Relaxed structures: amorphous SiO2/HfO2 with an oxide layer of 50% Al and 50% Tb

Each slab has the added oxide between SiO2 below and HfO2 above. Learned potentials melted, quenched and relaxed it. DFT then relaxed only its middle, for up to 12 steps.

A slab (Al4Hf24O108Si24Tb4), relaxed in r2SCAN:
164
Lattice="10.5 0 0 0 10.5 0 0 0 29" pbc="T T F"
O 7.487 4.775 5.236
O 4.785 4.361 5.346
O 6.222 2.207 5.508
O 2.153 3.563 5.705
O 9.976 4.324 5.67
O 9.567 6.902 5.702
Si 6.265 3.812 5.795
O 1.538 8.068 5.922
O 0.274 1.742 5.995
Si 8.825 5.439 5.999
O 9.984 9.557 6.09
O 6.051 10.086 6.069
O 8.296 1.01 6.162
Si 0.625 3.317 6.24
Si 3.409 4.463 6.229
O 2.889 5.972 6.25
O 4.306 8.141 6.325
Si 10.488 8.053 6.439
Si 6.728 1.001 6.492
Si 9.77 0.587 6.583
Si 2.859 7.511 6.69
Si 5.507 8.925 7.072
O 6.395 3.799 7.415
O 8.242 5.737 7.486
O 6.797 7.999 7.51
O 0.604 3.731 7.794
O 3.838 4.085 7.763
O 6.477 1.127 8.12
O 0.049 7.833 8.091
O 9.853 0.628 8.19
Si 7.15 6.618 8.303
O 2.609 7.785 8.274
Si 5.287 4.387 8.425
O 4.895 9.647 8.39
O 1.937 1.617 8.461
O 5.663 5.964 8.491
Si 0.675 0.746 9.102
Si 1.256 2.993 9.11
Si 1.289 8.208 9.082
Si 5.59 0.338 9.244
O 1.21 9.787 9.541
O 7.792 7.101 9.664
O 0.236 2.026 10.035
O 5.47 3.839 9.961
O 4.48 1.066 10.113
O 1.98 3.94 10.2
O 6.706 10.207 10.28
O 1.338 7.408 10.491
Si 8.248 7.456 11.127
O 9.578 8.373 11.19
Si 5.647 3.796 11.568
Si 1.595 3.721 11.816
O 8.509 6.005 11.786
Si 0.513 7.922 11.784
Si 6.533 9.734 11.8
O 10.481 4.123 11.864
O 7.173 8.255 11.99
Tb 3.632 0.985 12.06
O 7.244 3.647 12.065
O 5.279 5.297 12.209
O 4.979 9.451 12.222
O 1.92 2.236 12.281
O 4.857 2.711 12.427
Si 9.769 5.368 12.541
O 1.211 9.034 12.687
O 2.275 4.826 12.764
O 0.247 6.639 12.792
O 7.103 0.269 12.872
Si 7.702 3.819 13.588
O 3.354 7.471 13.636
Al 4.72 8.579 13.726
Si 5.377 5.57 13.781
O 9.038 4.752 13.915
Al 2.572 5.931 14.023
O 5.944 7.043 14.117
O 3.465 10.049 14.208
O 7.99 2.447 14.353
Al 7.1 0.862 14.464
O 6.466 4.499 14.471
Hf 1.86 8.776 14.558
O 4.087 5.152 14.702
O 1.407 6.675 15.17
O 5.79 9.184 15.15
O 5.638 1.437 15.314
O 0.512 9.986 15.379
O 8.269 0.243 15.583
Al 6.72 7.706 15.632
O 1.041 2.953 15.722
O 8.486 7.8 15.94
Tb 9.535 2.306 15.951
Tb 4.867 3.447 15.971
Hf 4.41 10.457 16.061
O 3.186 8.669 16.3
O 3.298 1.679 16.468
Tb 10.208 6.204 16.591
Hf 9.513 9.538 16.551
Si 2.116 2.723 16.853
O 6.075 6.736 16.954
O 2.973 4.072 17.212
O 0.393 8.1 17.293
O 9.295 4.086 17.361
O 9.613 0.969 17.637
O 5.37 10.221 17.802
O 5.661 4.106 17.943
Hf 2.305 8.088 17.918
O 1.744 6.11 18.325
O 1.464 2.499 18.373
O 2.072 10.005 18.366
O 8.944 9.274 18.622
Hf 5.559 6.148 18.706
O 9.141 6.327 18.826
O 4.183 7.688 18.912
Hf 2.228 4.433 19.173
Hf 8.927 4.323 19.272
Hf 8.868 0.733 19.404
O 7.704 2.468 19.424
Hf 5.365 9.302 19.488
Hf 2.191 0.95 19.583
O 3.818 2.381 19.579
O 6.693 7.622 19.592
Hf 5.62 3.169 19.688
Hf 8.583 7.86 19.845
O 4.052 5.014 19.947
O 0.284 4.55 20.042
O 7.027 4.983 20.009
O 7.18 10.256 20.137
O 0.228 0.498 20.178
O 3.82 10.334 20.198
O 2.003 3.699 21.72
O 5.506 3.696 21.719
O 9.001 3.698 21.718
O 2.008 8.949 21.724
O 5.501 8.947 21.718
O 9.003 8.947 21.721
O 2.003 0.976 21.916
O 5.501 0.975 21.917
O 9.003 0.973 21.915
O 2.004 6.227 21.915
O 5.504 6.224 21.913
O 9.004 6.226 21.915
Hf 0.253 5.114 22.202
Hf 3.753 5.112 22.201
Hf 7.253 5.112 22.201
Hf 0.253 10.363 22.205
Hf 3.752 10.361 22.206
Hf 7.251 10.362 22.203
Hf 2.003 2.449 23.305
Hf 5.503 2.449 23.305
Hf 9.002 2.45 23.302
Hf 2.005 7.698 23.307
Hf 5.504 7.699 23.303
Hf 9.004 7.699 23.306
O 0.252 1.304 23.73
O 3.751 1.303 23.732
O 7.253 1.304 23.727
O 0.25 3.746 23.676
O 3.754 3.744 23.677
O 7.253 3.746 23.679
O 0.254 6.553 23.729
O 3.755 6.551 23.728
O 7.254 6.553 23.727
O 0.252 8.995 23.68
O 3.756 8.994 23.683
O 7.25 8.995 23.677

A slab (Al4Hf24O108Si24Tb4), relaxed in r2SCAN:
164
Lattice="10.5 0 0 0 10.5 0 0 0 29" pbc="T T F"
O 8.751 1.072 5.32
O 0.899 1.515 5.437
O 9.747 3.645 5.528
O 7.981 8.925 5.598
O 6.188 0.344 5.798
O 9.071 6.394 5.804
O 3.649 1.097 5.852
Si 9.928 2.061 5.908
Si 7.746 10.481 6.037
O 7.373 4.471 6.176
Si 8.949 4.845 6.309
Si 2.13 1.106 6.435
Si 8.864 7.868 6.479
Si 5.07 1.144 6.65
O 10.311 8.581 6.558
O 5.533 2.681 6.816
O 1.906 10.106 7.012
Si 6.373 3.944 7.327
O 9.815 1.931 7.537
O 8.029 0.079 7.643
O 2.064 2.247 7.569
O 5.334 5.141 7.668
Si 0.784 9.171 7.695
O 9.45 4.824 7.866
O 8.181 7.773 7.964
O 4.922 0.519 8.15
O 1.421 7.861 8.381
Si 9.256 0.728 8.476
O 7.304 3.575 8.621
O 10.433 10.126 8.707
O 3.167 4.187 8.817
Si 4.35 5.271 8.936
Si 2.384 2.801 9.032
O 3.718 6.763 9.016
Si 8.533 4.479 9.137
Si 8.168 7.458 9.526
Si 2.187 7.074 9.599
Si 4.941 1.11 9.714
O 3.513 1.894 9.801
O 8.08 5.872 9.796
O 8.586 0.987 9.895
O 1.042 3.133 9.86
O 1.33 5.771 10.149
O 8.986 3.38 10.174
O 9.541 7.983 10.227
O 6.268 1.984 10.277
O 5.222 5.003 10.299
O 6.947 8.128 10.367
Si 7.873 2.244 10.653
O 4.889 10.41 10.787
O 2.352 8.002 10.944
Si 1.027 4.345 10.989
Si 9.689 8.492 11.734
O 2.375 3.904 11.798
O 7.245 4.069 11.844
Si 5.872 4.93 11.778
O 9.919 10.081 11.791
O 10.28 4.445 11.994
Si 6.728 7.912 11.97
O 8.694 2.044 12.172
O 6.267 6.423 12.317
Si 5.117 10.454 12.406
Si 2.043 7.627 12.502
O 0.341 7.687 12.556
O 8.31 8.052 12.587
O 5.703 8.912 12.672
Si 9.565 0.784 12.819
O 4.728 4.424 12.83
O 2.683 6.188 12.845
O 6.357 0.867 12.922
Al 8.761 3.907 12.906
Si 3.12 4.643 13.016
O 3.837 0.479 13.194
O 0.334 1.39 13.616
O 2.568 8.608 13.633
O 8.713 0.168 14.065
O 7.486 3.212 14.266
O 2.671 3.97 14.418
O 9.359 4.871 14.38
Tb 9.482 7.2 14.623
Hf 7.034 1.397 14.696
Tb 3.186 1.711 14.785
O 1.009 6.723 15.103
Hf 10.396 0.633 15.491
Hf 1.835 8.539 15.51
O 10.376 9.086 15.493
O 1.941 0.08 15.647
Tb 0.772 4.571 15.698
O 5.299 1.555 15.764
O 8.638 1.535 16.107
O 1.139 2.346 16.134
Tb 7.859 4.38 16.145
O 8.6 6.455 16.435
O 2.602 8.216 17.321
O 9.618 3.72 17.352
O 3.497 2.93 17.574
O 0.756 5.699 17.648
O 6.94 2.847 17.68
O 6.456 5.361 17.701
O 6.88 0.308 17.831
O 3.506 0.388 17.779
O 10.441 0.582 17.784
Hf 1.861 1.633 17.891
Hf 5.174 1.643 17.922
O 3.626 5.95 18.079
Al 8.404 6.909 18.11
Hf 8.573 1.643 18.151
O 6.878 7.743 18.309
Al 1.99 6.802 18.389
Al 5.342 6.662 18.461
O 9.441 8.22 18.557
Hf 10.408 4.468 19.125
O 1.509 3.149 19.155
Hf 3.431 4.276 19.231
O 4.833 8.257 19.235
Hf 3.273 9.449 19.206
Hf 6.87 4.169 19.315
Hf 6.697 9.487 19.299
Hf 10.487 9.591 19.327
O 5.14 3.043 19.47
O 8.637 5.696 19.486
O 1.596 8.264 19.5
O 8.691 3.051 19.601
O 8.623 0.158 19.727
O 5.138 0.292 19.722
O 1.706 0.388 19.695
O 1.741 5.599 19.827
O 5.268 5.559 19.869
O 3.406 4.417 21.407
O 6.907 4.418 21.404
O 10.414 4.425 21.409
O 3.408 9.669 21.402
O 6.912 9.668 21.402
O 10.407 9.674 21.404
O 3.409 1.695 21.599
O 6.911 1.694 21.598
O 10.409 1.702 21.595
O 3.409 6.944 21.601
O 6.911 6.944 21.599
O 10.411 6.95 21.598
Hf 1.657 0.583 21.884
Hf 5.159 0.581 21.886
Hf 8.661 0.582 21.888
Hf 1.659 5.831 21.893
Hf 5.159 5.831 21.89
Hf 8.661 5.833 21.889
Hf 3.409 3.166 22.99
Hf 6.91 3.166 22.988
Hf 10.41 3.168 22.99
Hf 3.41 8.418 22.986
Hf 6.911 8.417 22.987
Hf 10.411 8.42 22.988
O 1.658 2.018 23.414
O 5.16 2.018 23.412
O 8.662 2.019 23.416
O 1.66 4.461 23.369
O 5.158 4.459 23.362
O 8.657 4.46 23.36
O 1.66 7.271 23.417
O 5.16 7.269 23.413
O 8.661 7.269 23.415
O 1.658 9.712 23.357
O 5.159 9.71 23.359
O 8.658 9.71 23.363

A slab (Al4Hf24O108Si24Tb4), relaxed in r2SCAN:
164
Lattice="10.5 0 0 0 10.5 0 0 0 30" pbc="T T F"
O 8.5 3.417 5.451
O 6.526 1.433 5.969
Si 7.221 2.867 6.37
O 3.839 0.305 6.539
O 5.876 3.805 6.583
Si 9.366 3.855 6.84
Si 5.399 0.698 6.935
O 9.153 5.465 6.992
O 0.466 3.497 7.06
O 6.089 9.77 7.203
O 1.533 9.385 7.39
Si 2.679 0.043 7.686
O 8.234 2.994 7.722
O 3.312 3.668 7.683
O 7.688 7.738 7.781
O 1.906 1.447 7.918
Si 4.943 3.433 7.894
Si 1.785 3.06 7.985
O 5.182 1.82 8.126
Si 8.811 6.591 8.113
O 10.291 7.312 8.306
Si 6.584 8.789 8.37
Si 1.046 8.331 8.569
O 2.461 7.602 9.012
O 5.242 8.067 8.993
O 3.459 9.999 9.032
O 5.672 4.279 9.073
O 8.081 5.749 9.311
O 7.314 9.8 9.419
O 1.367 3.552 9.482
Si 3.756 8.474 9.564
O 0.505 9.265 9.783
Si 6.72 5.132 9.984
O 7.952 1.465 10.556
O 9.578 3.496 10.629
Si 0.627 3.804 10.857
O 5.888 6.092 10.937
Si 7.797 10.397 10.861
O 7.103 3.947 11.082
O 3.645 8.389 11.18
Si 8.287 2.849 11.328
O 0.883 5.347 11.265
Si 0.203 9.35 11.357
O 9.137 9.688 11.391
O 1.245 2.752 11.908
O 0.551 7.916 12.027
O 1.003 0.073 12.079
O 6.88 10.258 12.23
Si 0.323 6.35 12.421
Tb 5.517 4.825 12.642
Si 3.9 8.06 12.732
O 9.324 6.002 12.763
Si 1.254 1.462 12.867
O 8.375 2.635 12.889
O 3.726 6.455 13.125
O 5.43 8.272 13.07
O 5.277 2.485 13.241
O 2.748 1.487 13.539
Si 6.719 9.139 13.463
O 3.288 4.089 13.611
O 1.256 6.031 13.727
O 7.988 8.225 13.698
O 2.899 8.917 13.692
O 0.154 1.674 14.017
Si 3.859 2.561 13.964
Al 8.244 6.542 13.99
Si 2.728 5.575 14.117
O 6.733 5.646 14.085
Tb 7.217 1.595 14.293
O 6.402 10.032 14.768
Si 2.846 9.186 15.294
Si 10.439 2.355 15.484
O 6.536 3.446 15.452
O 4.097 2.603 15.615
O 0.214 3.954 15.619
O 8.592 5.968 15.632
O 2.925 5.588 15.705
O 3.516 0.059 15.886
O 8.935 1.901 15.948
Al 7.054 5.109 15.902
O 3.873 8.126 15.972
O 1.386 9.284 15.995
O 1.148 1.712 16.364
Si 5.535 2.692 16.471
O 5.648 5.785 16.635
O 6.328 1.286 16.667
Tb 2.328 3.678 16.912
Tb 5.427 9.68 16.961
O 0.042 7.126 17.082
Al 0.008 8.839 17.12
O 9.034 9.798 17.055
Hf 9.845 5.316 17.163
Hf 4.09 6.61 17.289
Hf 2.212 0.402 17.493
O 7.895 4.46 17.589
Hf 8.29 0.956 17.725
O 5.233 3.37 17.856
O 0.59 3.825 18.12
O 5.429 7.883 18.259
O 2.908 2.074 18.364
O 3.344 5.024 18.374
O 0.732 9.88 18.448
O 3.674 9.954 18.517
O 6.866 10.152 18.738
O 9.73 1.656 19
Hf 6.595 4.024 19.147
O 2.697 7.314 19.097
O 9.971 5.55 19.212
O 7.29 2.175 19.318
O 6.882 5.898 19.702
Hf 10.432 3.525 19.938
Hf 6.465 7.878 20.037
Al 8.629 6.039 20.146
Hf 3.409 8.811 20.137
Hf 3.265 5.701 20.243
Hf 0.039 0.207 20.254
Hf 3.261 2.51 20.324
O 8.427 7.741 20.285
Hf 6.648 0.678 20.467
O 1.268 1.795 20.508
O 4.683 4.185 20.543
O 4.813 1.469 20.581
O 1.733 4.344 20.747
O 4.673 7.031 20.673
O 8.597 4.291 20.771
O 5.312 9.501 20.803
O 1.669 9.575 20.836
O 8.592 10.446 20.853
O 3.292 2.909 22.444
O 6.789 2.912 22.446
O 10.295 2.916 22.442
O 3.294 8.16 22.435
O 6.793 8.164 22.439
O 10.293 8.166 22.443
O 3.295 0.187 22.637
O 6.795 0.192 22.632
O 10.295 0.192 22.629
O 3.293 5.434 22.631
O 6.794 5.439 22.634
O 10.292 5.443 22.64
Hf 1.54 4.324 22.925
Hf 5.043 4.32 22.925
Hf 8.544 4.326 22.927
Hf 1.543 9.574 22.921
Hf 5.045 9.574 22.921
Hf 8.545 9.575 22.922
Hf 3.294 1.657 24.028
Hf 6.794 1.657 24.027
Hf 10.295 1.659 24.023
Hf 3.294 6.908 24.018
Hf 6.794 6.91 24.022
Hf 10.294 6.913 24.028
O 1.542 0.509 24.45
O 5.047 0.511 24.449
O 8.545 0.509 24.449
O 1.54 2.951 24.4
O 5.039 2.953 24.404
O 8.546 2.951 24.397
O 5.044 5.761 24.445
O 1.546 8.203 24.394
O 5.043 8.202 24.393
O 8.543 8.205 24.395
O 1.546 5.762 24.451
O 8.541 5.763 24.456

A slab (Al4Hf24O108Si24Tb4), relaxed in r2SCAN:
164
Lattice="10.5 0 0 0 10.5 0 0 0 28" pbc="T T F"
O 1.021 2.878 5.072
O 8.848 3.365 5.051
O 9.662 0.844 5.202
O 3.728 3.622 5.237
O 8.934 8.699 5.199
O 1.872 5.429 5.258
O 8.555 5.945 5.281
O 5.6 1.878 5.54
O 6.349 4.383 5.533
Si 10.038 2.383 5.591
Si 2.183 3.877 5.667
Si 7.954 4.515 5.798
O 3.03 7.819 5.886
Si 8.817 10.15 5.934
Si 5.149 3.364 5.985
Si 9.135 7.288 6
O 4.617 9.996 6.054
O 7.244 10.468 6.05
Si 1.817 6.752 6.214
O 0.26 7.228 6.178
Si 5.798 0.552 6.43
Si 4.233 8.568 6.72
O 5.679 7.827 6.916
O 10.024 2.492 7.219
O 2.139 3.711 7.288
O 8.171 4.303 7.413
O 8.223 7.359 7.359
O 9.385 9.998 7.435
O 4.959 3.397 7.613
O 2.187 6.271 7.725
O 5.723 0.973 8.012
Si 6.803 7.678 8.085
Si 9.48 3.697 8.161
O 3.749 8.803 8.235
O 1.15 9.013 8.232
O 0.044 4.913 8.264
Si 1.66 4.864 8.32
Si 10.202 9.527 8.716
Si 5.326 2.369 8.821
O 6.849 9.111 8.844
Si 2.511 9.201 9.137
O 6.727 6.517 9.187
O 2.437 0.285 9.379
O 10.356 0.435 9.608
O 9.158 2.834 9.564
O 2.351 4.645 9.708
O 9.261 8.654 9.728
O 6.151 3.388 9.833
O 4.29 1.835 9.925
Si 7.791 9.29 10.151
Si 9.298 1.391 10.372
O 7.964 0.376 10.512
Si 2.989 1.177 10.581
O 2.74 8.451 10.559
Si 7.037 6.587 10.771
O 1.999 2.378 11.031
Si 2.468 3.938 11.134
Si 5.596 4.08 11.215
O 7.104 8.225 11.224
O 5.787 5.717 11.337
O 4.014 3.938 11.536
O 8.323 6.04 11.547
O 3.253 0.199 11.855
O 9.699 1.714 11.94
Si 2.645 9.167 12.039
O 1.54 4.761 12.11
O 1.056 9.208 12.28
O 6.337 3.436 12.473
O 3.521 8.494 13.237
Al 0.663 4.861 13.519
Tb 8.162 6.884 13.505
Al 10.447 9.432 13.535
Si 9.772 1.891 13.55
O 8.765 9.032 13.691
O -0.001 3.297 14.022
Al 5.914 4.095 13.986
O 10.215 6.22 14.058
O 0.198 0.653 14.198
O 4.503 5.087 14.214
O 8.323 1.791 14.275
O 7.317 4.897 14.731
O 1.847 5.156 14.891
O 6.282 7.798 14.979
O 0.714 8.781 14.978
O 3.012 2.927 15.097
Hf 4.279 8.62 15.069
O 5.477 10.327 15.072
O 5.776 2.755 15.19
Si 3.378 4.556 15.184
O 2.858 10.322 15.45
Tb 7.631 9.788 15.482
Hf 4.274 1.327 15.592
Hf 7.745 3.012 15.834
Hf 0.673 6.926 15.803
Al 0.971 10.363 15.759
O 2.744 7.513 16.098
Tb 1.026 3.339 16.267
O 9.18 7.394 16.274
O 9.595 2.487 16.454
Tb 7.186 6.414 16.616
O 3.671 4.808 16.747
O 9.777 10.159 16.744
O 1.3 1.093 17.061
O 7.402 1.307 17.065
O 8.16 4.531 17.164
O 0.387 5.271 17.151
O 4.583 8.696 17.332
O 4.258 1.402 17.529
O 7.372 8.577 17.523
O 0.783 8.054 17.72
Hf 2.736 8.193 18.046
Hf 9.686 1.333 18.093
Hf 9.36 8.453 18.157
O 5.823 3.451 18.424
O 5.863 6.373 18.391
Hf 9.595 4.648 18.526
Hf 2.55 1.481 18.595
O 0.57 2.879 18.553
Hf 4.495 4.865 18.566
Hf 6.472 1.66 18.794
Hf 5.85 8.457 18.817
O 8.844 6.563 18.975
O 8.439 2.794 19.082
O 3.234 6.613 19.077
O 2.793 10.038 19.073
O 8.835 10.208 19.107
O 3.208 3.267 19.151
O 5.983 10.314 19.241
O 4.63 1.376 20.712
O 9.878 1.373 20.692
O 4.628 4.874 20.711
O 9.878 4.868 20.696
O 4.631 8.37 20.71
O 9.878 8.373 20.694
O 2.102 1.372 20.899
O 7.349 1.369 20.896
O 2.104 4.868 20.902
O 7.349 4.87 20.889
O 2.105 8.373 20.901
O 7.35 8.369 20.886
Hf 3.22 3.12 21.197
Hf 8.467 3.12 21.174
Hf 3.221 6.621 21.194
Hf 8.469 6.619 21.174
Hf 3.219 10.123 21.193
Hf 8.467 10.119 21.173
Hf 0.626 1.369 22.282
Hf 5.885 1.368 22.293
Hf 0.63 4.867 22.284
Hf 5.886 4.869 22.291
Hf 0.629 8.37 22.282
Hf 5.887 8.367 22.289
O 9.835 3.119 22.649
O 9.836 6.62 22.648
O 9.834 10.125 22.647
O 1.778 3.117 22.718
O 4.591 3.124 22.671
O 7.034 3.12 22.707
O 1.776 6.62 22.711
O 4.59 6.621 22.67
O 7.034 6.62 22.705
O 1.775 10.12 22.715
O 4.59 10.123 22.665
O 7.033 10.114 22.707

A slab (Al4Hf24O108Si24Tb4), relaxed in r2SCAN:
164
Lattice="10.5 0 0 0 10.5 0 0 0 29" pbc="T T F"
O 0.058 4.29 5.3
O 0.013 8.662 5.292
O 9.067 2.102 5.408
O 8.322 10.027 5.371
O 1.52 6.485 5.543
O 8.272 7.332 5.566
O 2.578 8.879 5.632
O 6.614 1.457 5.689
O 2.605 4.09 5.665
O 8.034 4.657 5.762
Si 9.034 8.709 5.941
Si 8.101 0.973 6.045
Si 9.26 3.594 5.969
Si 1.323 4.971 6.04
Si 1.286 8.006 6.02
O 4.25 2.17 6.149
O 4.821 10.1 6.055
O 4.728 7.453 6.186
Si 5.319 1.043 6.545
O 4.949 4.838 6.487
Si 3.943 8.838 6.482
Si 3.852 3.66 6.577
Si 8.076 6.075 6.569
Si 5.199 6.271 7.192
O 6.773 6.34 7.453
O 9.481 3.463 7.586
O 1.049 8.034 7.633
O 9.126 8.83 7.566
O 8.233 0.871 7.667
O 1.112 4.947 7.668
O 9.29 6.03 7.651
O 5.707 0.946 8.135
O 3.523 3.583 8.137
O 3.565 8.89 8.061
Si 10.117 4.784 8.29
O 4.507 6.543 8.639
Si 10.39 8.672 8.569
Si 7.152 0.854 8.886
O 1.491 1.993 8.914
Si 2.013 3.533 9.111
Si 4.303 8.019 9.233
O 0.46 10.074 9.214
O 5.858 8.416 9.455
O 0.391 4.274 9.645
O 10.046 7.742 9.814
O 7.424 2.131 9.854
Si 0.781 0.979 9.97
O 7.441 10.181 9.956
O 9.883 1.481 10.633
O 2.637 3.591 10.6
O 3.558 8.049 10.647
Si 6.689 8.969 10.718
Si 8.417 1.958 11.137
O 1.923 1.03 11.161
O 9.245 5.895 11.29
Si 9.412 7.507 11.266
O 7.883 8.102 11.394
Si 2.595 2.427 11.736
O 8.484 3.458 11.766
O 5.609 9.145 11.916
Si 4.162 8.37 12.149
O 7.869 1.086 12.387
O 4.051 2.421 12.351
Si 8.761 4.876 12.413
O 10.188 8.055 12.545
O 1.518 2.868 12.911
O 4.447 6.926 12.891
O 3.117 9.218 12.959
O 7.64 5.528 13.352
O 9.991 4.568 13.515
Al 4.795 2.802 13.851
Si 0.369 3.218 13.917
Al 7.841 1.814 13.963
O 6.577 3.032 14.107
Tb 1.43 8.624 14.102
O 9.744 2.059 14.207
O 4.586 4.635 14.332
Si 4.247 6.307 14.392
Tb 8.661 8.182 14.353
O 10.088 9.775 14.72
O 4.465 1.433 14.805
O 2.851 6.851 14.997
Hf 6.659 4.917 15.079
O 0.075 6.99 15.084
O 5.552 6.695 15.308
O 7.952 0.834 15.43
O 0.861 3.748 15.358
Al 9.762 0.757 15.516
Hf 9.824 5.285 15.676
O 8.088 6.403 15.685
O 2.334 9.902 15.787
O 7.172 8.852 15.899
Al 3.779 0.428 15.952
O 8.255 3.892 16.139
O 0.173 1.12 17
Hf 6.855 0.052 17.068
Tb 1.9 6.942 17.064
O 4.87 9.969 17.081
O 3.019 1.53 17.201
O 6.208 5.052 17.207
Hf 6.909 7.262 17.185
O 5.732 1.942 17.265
Tb 1.785 3.424 17.397
O 3.188 5.115 17.406
O 0.301 5.378 17.38
O 0.296 8.605 17.364
Hf 1.638 10.145 17.732
Hf 7.086 3.312 17.855
O 8.118 1.471 17.98
O 2.848 8.565 18.173
O 8.515 6.66 18.298
O 7.619 9.091 18.333
O 5.334 7.16 18.561
Hf 4.357 1.746 18.825
O 0.052 3.331 18.78
Hf 9.819 1.505 18.984
Hf 4.344 5.25 19.026
Hf 9.577 8.413 18.98
Hf 4.573 8.98 19.075
Hf 9.734 5.258 19.245
O 5.552 3.396 19.341
O 0.18 10.185 19.297
O 2.798 0.417 19.394
O 5.628 0.226 19.466
O 2.97 3.335 19.46
O 8.045 3.881 19.591
O 0.315 6.988 19.628
O 2.964 6.216 19.963
O 8.636 1.142 20.587
O 0.705 1.672 20.768
O 3.642 9.074 20.833
O 0.45 4.831 20.904
O 8.722 5.963 20.947
O 8.894 8.793 21.003
O 5.306 5.177 21.064
O 6.21 8.551 21.145
Hf 2.099 0 21.345
Hf 1.813 3.346 21.309
Hf 6.797 3.658 21.33
Hf 7.239 10.397 21.412
O 6.102 1.736 21.485
Hf 1.705 6.607 21.567
O 1.247 8.576 21.681
O 3.126 1.896 21.836
Hf 7.377 7.08 22.092
Hf 9.797 1.582 22.255
O 2.741 4.802 22.315
O 8.43 3.077 22.377
Hf 9.585 4.89 22.472
Hf 4.585 8.717 22.548
Hf 9.97 8.86 22.714
O 7.307 5.153 22.779
O 3.288 7.13 22.774
O 8.619 0.038 22.92
O 0.618 0.132 22.865
Hf 4.712 1.487 22.918
O 0.393 3.27 22.898
Hf 4.595 5.39 22.878
O 0.169 6.55 22.958
O 5.903 10.298 23.038
O 3.39 10.279 23.078
O 5.674 7.103 23.311
O 5.043 3.437 23.393
O 8.436 7.838 23.485

A slab (Al4Hf24O108Si24Tb4), relaxed in r2SCAN:
164
Lattice="10.5 0 0 0 10.5 0 0 0 29" pbc="T T F"
O 4.976 3.59 5.419
O 7.311 4.863 5.471
O 5.118 6.359 5.479
O 6.064 8.851 5.531
O 5.819 0.955 5.62
O 8.697 2.614 5.725
O 8.28 0.032 5.752
O 0.345 1.408 5.798
O 3.318 1.573 5.897
Si 5.746 4.946 5.936
O 3.46 8.271 6.134
Si 4.845 2.131 6.171
O 9.864 5.05 6.229
Si 5.002 7.804 6.209
Si 6.719 10.214 6.156
Si 9.296 1.217 6.301
Si 8.514 4.124 6.283
Si 1.825 1.175 6.475
O 1.703 10.051 6.481
O 1.164 7.209 6.686
Si 2.095 8.552 6.961
Si 0.31 5.913 7.26
O 5.679 4.941 7.568
O 5.481 2.404 7.681
O 1.847 2.175 7.763
O 7.958 3.794 7.779
O 5.318 7.782 7.809
O 6.62 9.999 7.793
O 9.252 0.925 7.931
O 1.253 4.799 7.993
Si 6.4 3.652 8.252
O 9.771 6.56 8.286
O 2.117 8.838 8.56
Si 1.799 3.466 8.742
Si 5.643 9.071 8.742
O 8.858 8.914 8.96
O 4.357 10.012 9.06
Si 8.975 0.045 9.284
O 3.196 3.635 9.546
Si 9.411 7.497 9.548
Si 2.909 9.689 9.675
O 6.519 3.6 9.832
O 0.766 2.846 9.869
O 6.288 8.664 10.105
O 10.285 0.319 10.175
O 2.283 0.577 10.175
O 7.743 0.544 10.283
O 8.282 6.742 10.495
Si 0.919 1.396 10.632
O 4.24 5.709 10.555
O 0.213 7.579 10.563
O 3.087 8.577 10.851
Si 3.615 4.324 10.973
Tb 5.639 7.074 11.232
Si 6.469 3.628 11.41
O 4.892 3.521 11.82
Si 7.486 0.753 11.881
O 2.431 4.336 12.046
O 7.239 4.948 11.971
Si 8.227 6.272 12.083
O 0.919 1.636 12.203
O 7.141 2.366 12.16
Si 0.268 7.416 12.174
Si 3.022 8.479 12.455
O 9.774 6.168 12.596
O 6.271 0.093 12.726
O 8.875 0.501 12.675
O 1.788 7.335 12.847
O 10.117 8.728 12.808
O 7.261 7.293 12.855
O 4.47 7.918 12.871
O 2.644 9.847 13.118
Al 2.685 4.201 13.747
Si 9.443 9.882 13.676
Tb 1.829 1.034 13.993
Tb 5.455 1.893 14.104
O 3.334 2.646 14.205
O 3.74 5.545 14.253
Tb 6.035 8.752 14.27
O 8.207 9.354 14.572
O 10.482 10.421 14.806
O 1.32 4.731 14.876
O 4.628 0.108 15.104
Hf 2.284 6.714 15.254
O 3.562 8.272 15.341
O 5.921 3.747 15.384
O 7.342 1.395 15.569
O 8.732 4.056 15.79
Hf 5.037 5.473 15.843
O 6.119 7.075 15.762
Si 3.614 9.744 16.019
Al 8.075 10.328 16.046
O 2.154 10.428 16.089
O 0.895 7.786 16.241
Hf 0.036 4.208 16.399
Al 0.6 9.603 16.5
O 6.607 9.469 16.594
Hf 7.256 3.061 16.762
O 3.21 5.957 16.786
O 9.399 9.815 17.091
O 0.028 2.508 17.335
O 5.228 2.146 17.61
O 4.193 9.561 17.565
O 0.132 5.737 17.703
O 5.553 5.623 17.779
Hf 6.335 7.652 17.867
Hf 6.062 0.352 18.088
O 7.795 1.455 18.111
Al 1.003 7.336 18.164
O 8.096 7.015 18.259
O 1.073 9.176 18.264
O 8.158 3.971 18.434
O 2.75 3.987 18.58
Hf 9.47 2.292 19.031
Hf 3.877 5.622 19.029
O 7.258 9.371 18.976
Hf 3.781 2.416 19.126
O 2.514 7.253 19.061
Hf 9.223 9.219 19.098
O 2.484 0.811 19.21
Hf 9.155 5.566 19.175
Hf 3.006 9.462 19.285
O 5.129 7.484 19.513
O 10.249 7.439 19.59
O 4.968 0.413 19.691
O 10.029 0.463 19.656
O 10.343 3.978 19.728
O 4.99 3.978 19.755
O 3.808 2.231 21.283
O 9.059 2.226 21.282
O 3.81 5.723 21.278
O 9.057 5.728 21.278
O 3.808 9.24 21.275
O 9.056 9.239 21.274
O 1.083 2.229 21.481
O 6.333 2.225 21.472
O 1.08 5.726 21.475
O 6.332 5.721 21.478
O 1.081 9.23 21.471
O 6.33 9.225 21.475
Hf 5.215 0.476 21.764
Hf 10.465 0.478 21.766
Hf 5.215 3.972 21.769
Hf 10.467 3.975 21.769
Hf 5.22 7.474 21.765
Hf 10.468 7.478 21.762
Hf 2.551 2.227 22.869
Hf 7.798 2.223 22.864
Hf 2.553 5.726 22.86
Hf 7.803 5.722 22.863
Hf 2.552 9.23 22.859
Hf 7.803 9.227 22.86
O 3.841 0.478 23.237
O 9.09 0.475 23.239
O 3.843 3.977 23.241
O 9.09 3.977 23.238
O 3.844 7.479 23.23
O 9.095 7.479 23.231
O 1.399 0.475 23.293
O 6.647 0.476 23.289
O 1.402 3.979 23.295
O 6.651 3.971 23.294
O 1.406 7.478 23.283
O 6.656 7.473 23.29
